Relaxed crystal structures

SmNi2As2 (P4/nmm), relaxed in r2SCAN:
{"group": "P4/nmm", "origin": 2, "cell": {"a": 4.168, "c": 9.329}, "sites": [["Sm", "2c", 0.25, 0.25, 0.2476], ["Ni", "2a", 0.75, 0.25, 0], ["Ni", "2c", 0.25, 0.25, 0.6185], ["As", "2b", 0.75, 0.25, 0.5], ["As", "2c", 0.25, 0.25, 0.8708]]}

CaIr2As2 (P3221), relaxed in r2SCAN:
{"group": "P3_221", "cell": {"a": 6.859, "c": 7.333}, "sites": [["Ca", "3b", 0.6052, 0, "1/6"], ["Ir", "3a", 0.5223, 0, "2/3"], ["Ir", "3b", 0.1317, 0, "1/6"], ["As", "6c", 0.3406, 0.1091, 0.8782]]}

BaBe2As2 (I4/mmm), relaxed in r2SCAN:
{"group": "I4/mmm", "cell": {"a": 3.87, "c": 13.239}, "sites": [["Ba", "2a", 0, 0, 0], ["Be", "4d", 0, 0.5, 0.25], ["As", "4e", 0, 0, 0.349]]}

BaMg2As2 (I4/mmm), relaxed in r2SCAN:
{"group": "I4/mmm", "cell": {"a": 4.327, "c": 13.79}, "sites": [["Ba", "2a", 0, 0, 0], ["Mg", "4d", 0, 0.5, 0.25], ["As", "4e", 0, 0, 0.3627]]}

RaBe2As2 (I4/mmm), relaxed in r2SCAN:
{"group": "I4/mmm", "cell": {"a": 3.919, "c": 13.496}, "sites": [["Ra", "2a", 0, 0, 0], ["Be", "4d", 0, 0.5, 0.25], ["As", "4e", 0, 0, 0.3461]]}

RaBe2As2 (I4/mmm), relaxed in r2SCANh:
{"group": "I4/mmm", "cell": {"a": 3.916, "c": 13.453}, "sites": [["Ra", "2a", 0, 0, 0], ["Be", "4d", 0, 0.5, 0.25], ["As", "4e", 0, 0, 0.346]]}

K2TiAs2 (Ibam), relaxed in r2SCAN:
{"group": "Ibam", "cell": {"a": 13.366, "b": 7.214, "c": 6.511}, "sites": [["K", "8j", 0.3488, 0.1513, 0], ["Ti", "4a", 0, 0, 0.25], ["As", "8j", 0.0983, 0.1825, 0]]}

RaBe2As2 (Pnma), relaxed in r2SCAN:
{"group": "Pnma", "cell": {"a": 9.733, "b": 4.06, "c": 10.474}, "sites": [["Ra", "4c", 0.245, 0.25, 0.3291], ["Be", "4c", 0.0387, 0.25, 0.6145], ["Be", "4c", 0.0987, 0.25, 0.0482], ["As", "4c", 0.4751, 0.25, 0.648], ["As", "4c", 0.3627, 0.25, 0.0466]]}

RaBe2As2 (P-3m1), relaxed in r2SCAN:
{"group": "P-3m1", "cell": {"a": 4.038, "c": 7.654}, "sites": [["Ra", "1a", 0, 0, 0], ["Be", "2d", "1/3", "2/3", 0.6119], ["As", "2d", "1/3", "2/3", 0.3083]]}
